Relaxed structures: La2ScTaO7

In La2ScTaO7, one Sc atom in 4 was replaced by Cd or Sn. All runs used one cell of 44 atoms, in which the atoms and the lattice relaxed.

La2ScTaO7 (Imma), relaxed in r2SCAN:
{"group": "Imma", "cell": {"a": 7.511, "b": 7.59, "c": 10.668}, "sites": [["La", "4a", 0, 0, 0], ["La", "4c", 0.25, 0.25, 0.25], ["O", "4e", 0, 0.25, 0.1282], ["O", "4e", 0, 0.25, 0.4372], ["O", "4e", 0, 0.25, 0.8415], ["O", "16j", 0.1932, 0.0374, 0.624], ["Sc", "4d", 0.25, 0.25, 0.75], ["Ta", "4b", 0, 0, 0.5]]}

La2ScTaO7 (Imma), relaxed in PBEsol:
{"group": "Imma", "cell": {"a": 7.454, "b": 7.554, "c": 10.6}, "sites": [["La", "4a", 0, 0, 0], ["La", "4c", 0.25, 0.25, 0.25], ["O", "4e", 0, 0.25, 0.1278], ["O", "4e", 0, 0.25, 0.4358], ["O", "4e", 0, 0.25, 0.8424], ["O", "16j", 0.1949, 0.0367, 0.6244], ["Sc", "4d", 0.25, 0.25, 0.75], ["Ta", "4b", 0, 0, 0.5]]}

La2ScTaO7 (Imma), relaxed in r2SCAN+rVV10:
{"group": "Imma", "cell": {"a": 7.488, "b": 7.573, "c": 10.638}, "sites": [["La", "4a", 0, 0, 0], ["La", "4c", 0.25, 0.25, 0.25], ["O", "4e", 0, 0.25, 0.128], ["O", "4e", 0, 0.25, 0.4366], ["O", "4e", 0, 0.25, 0.8415], ["O", "16j", 0.1936, 0.0374, 0.6241], ["Sc", "4d", 0.25, 0.25, 0.75], ["Ta", "4b", 0, 0, 0.5]]}

Cd substituting for Sc in La2ScTaO7 (Imma), 1 in 4, spin-polarized, relaxed in r2SCAN:
{"group": "P2/m", "cell": {"a": 7.499, "b": 7.625, "c": 10.739, "beta": 90.19}, "sites": [["Cd", "1b", 0, 0.5, 0], ["La", "1a", 0, 0, 0], ["La", "1d", 0.5, 0, 0], ["La", "1f", 0, 0.5, 0.5], ["La", "1h", 0.5, 0.5, 0.5], ["La", "4o", 0.2474, 0.2462, 0.2537], ["O", "2m", 0.2495, 0, 0.4084], ["O", "2m", 0.2531, 0, 0.123], ["O", "2m", 0.2608, 0, 0.8098], ["O", "2n", 0.248, 0.5, 0.6895], ["O", "2n", 0.2497, 0.5, 0.3783], ["O", "2n", 0.255, 0.5, 0.0978], ["O", "4o", 0.0509, 0.2713, 0.8679], ["O", "4o", 0.0588, 0.2127, 0.6232], ["O", "4o", 0.4408, 0.2916, 0.8743], ["O", "4o", 0.4439, 0.2127, 0.6251], ["Sc", "1c", 0, 0, 0.5], ["Sc", "1e", 0.5, 0.5, 0], ["Sc", "1g", 0.5, 0, 0.5], ["Ta", "4o", 0.2506, 0.2494, 0.7491]]}

Cd substituting for Sc in La2ScTaO7 (Imma), 1 in 4, spin-polarized, relaxed in PBEsol:
{"group": "P2/m", "cell": {"a": 7.439, "b": 7.592, "c": 10.671, "beta": 90.13}, "sites": [["Cd", "1b", 0, 0.5, 0], ["La", "1a", 0, 0, 0], ["La", "1d", 0.5, 0, 0], ["La", "1f", 0, 0.5, 0.5], ["La", "1h", 0.5, 0.5, 0.5], ["La", "4o", 0.248, 0.2467, 0.2533], ["O", "2m", 0.2496, 0, 0.4076], ["O", "2m", 0.253, 0, 0.1234], ["O", "2m", 0.2608, 0, 0.8114], ["O", "2n", 0.2482, 0.5, 0.6885], ["O", "2n", 0.25, 0.5, 0.378], ["O", "2n", 0.2549, 0.5, 0.0986], ["O", "4o", 0.0485, 0.2703, 0.8681], ["O", "4o", 0.0571, 0.2135, 0.6228], ["O", "4o", 0.4425, 0.2909, 0.8746], ["O", "4o", 0.4452, 0.2132, 0.6246], ["Sc", "1c", 0, 0, 0.5], ["Sc", "1e", 0.5, 0.5, 0], ["Sc", "1g", 0.5, 0, 0.5], ["Ta", "4o", 0.2504, 0.2494, 0.7491]]}

Cd substituting for Sc in La2ScTaO7 (Imma), 1 in 4, spin-polarized, relaxed in r2SCAN+rVV10:
{"group": "P2/m", "cell": {"a": 7.472, "b": 7.607, "c": 10.705, "beta": 90.17}, "sites": [["Cd", "1b", 0, 0.5, 0], ["La", "1a", 0, 0, 0], ["La", "1d", 0.5, 0, 0], ["La", "1f", 0, 0.5, 0.5], ["La", "1h", 0.5, 0.5, 0.5], ["La", "4o", 0.2477, 0.2463, 0.2536], ["O", "2m", 0.2495, 0, 0.4083], ["O", "2m", 0.253, 0, 0.1232], ["O", "2m", 0.2608, 0, 0.8106], ["O", "2n", 0.2481, 0.5, 0.689], ["O", "2n", 0.2498, 0.5, 0.378], ["O", "2n", 0.2545, 0.5, 0.0974], ["O", "4o", 0.0504, 0.2715, 0.868], ["O", "4o", 0.0585, 0.2127, 0.6231], ["O", "4o", 0.4416, 0.2915, 0.8743], ["O", "4o", 0.4442, 0.2127, 0.625], ["Sc", "1c", 0, 0, 0.5], ["Sc", "1e", 0.5, 0.5, 0], ["Sc", "1g", 0.5, 0, 0.5], ["Ta", "4o", 0.2505, 0.2494, 0.7492]]}

Sn substituting for Sc in La2ScTaO7 (Imma), 1 in 4, spin-polarized, relaxed in r2SCAN:
{"group": "P2/m", "cell": {"a": 7.516, "b": 7.604, "c": 10.662, "beta": 90.2}, "sites": [["La", "1a", 0, 0, 0], ["La", "1d", 0.5, 0, 0], ["La", "1f", 0, 0.5, 0.5], ["La", "1h", 0.5, 0.5, 0.5], ["La", "4o", 0.2512, 0.2466, 0.2535], ["O", "2m", 0.2485, 0, 0.813], ["O", "2m", 0.2498, 0, 0.409], ["O", "2m", 0.2498, 0, 0.1229], ["O", "2n", 0.2454, 0.5, 0.085], ["O", "2n", 0.2493, 0.5, 0.3766], ["O", "2n", 0.2498, 0.5, 0.6871], ["O", "4o", 0.0548, 0.2123, 0.6269], ["O", "4o", 0.0558, 0.2914, 0.8764], ["O", "4o", 0.4469, 0.2131, 0.6254], ["O", "4o", 0.4476, 0.2882, 0.8731], ["Sc", "1c", 0, 0, 0.5], ["Sc", "1e", 0.5, 0.5, 0], ["Sc", "1g", 0.5, 0, 0.5], ["Sn", "1b", 0, 0.5, 0], ["Ta", "4o", 0.2529, 0.25, 0.7485]]}

Sn substituting for Sc in La2ScTaO7 (Imma), 1 in 4, spin-polarized, relaxed in PBEsol:
{"group": "P2/m", "cell": {"a": 7.463, "b": 7.575, "c": 10.613, "beta": 90.16}, "sites": [["La", "1a", 0, 0, 0], ["La", "1d", 0.5, 0, 0], ["La", "1f", 0, 0.5, 0.5], ["La", "1h", 0.5, 0.5, 0.5], ["La", "4o", 0.2517, 0.2467, 0.2537], ["O", "2m", 0.2499, 0, 0.4079], ["O", "2m", 0.2501, 0, 0.1229], ["O", "2m", 0.2514, 0, 0.8111], ["O", "2n", 0.2481, 0.5, 0.0893], ["O", "2n", 0.2494, 0.5, 0.3767], ["O", "2n", 0.2511, 0.5, 0.6841], ["O", "4o", 0.0538, 0.2132, 0.6258], ["O", "4o", 0.0551, 0.2871, 0.8757], ["O", "4o", 0.4473, 0.2873, 0.874], ["O", "4o", 0.4481, 0.2139, 0.6248], ["Sc", "1c", 0, 0, 0.5], ["Sc", "1e", 0.5, 0.5, 0], ["Sc", "1g", 0.5, 0, 0.5], ["Sn", "1b", 0, 0.5, 0], ["Ta", "4o", 0.2526, 0.25, 0.7485]]}

Sn substituting for Sc in La2ScTaO7 (Imma), 1 in 4, spin-polarized, relaxed in r2SCAN+rVV10:
{"group": "P2/m", "cell": {"a": 7.493, "b": 7.584, "c": 10.631, "beta": 90.16}, "sites": [["La", "1a", 0, 0, 0], ["La", "1d", 0.5, 0, 0], ["La", "1f", 0, 0.5, 0.5], ["La", "1h", 0.5, 0.5, 0.5], ["La", "4o", 0.251, 0.2467, 0.2533], ["O", "2m", 0.2476, 0, 0.8158], ["O", "2m", 0.2497, 0, 0.1232], ["O", "2m", 0.25, 0, 0.4093], ["O", "2n", 0.2453, 0.5, 0.085], ["O", "2n", 0.2496, 0.5, 0.3764], ["O", "2n", 0.2502, 0.5, 0.6878], ["O", "4o", 0.0542, 0.2124, 0.6268], ["O", "4o", 0.0557, 0.2917, 0.8763], ["O", "4o", 0.4468, 0.2129, 0.6253], ["O", "4o", 0.4484, 0.2881, 0.873], ["Sc", "1c", 0, 0, 0.5], ["Sc", "1e", 0.5, 0.5, 0], ["Sc", "1g", 0.5, 0, 0.5], ["Sn", "1b", 0, 0.5, 0], ["Ta", "4o", 0.2529, 0.2495, 0.7483]]}
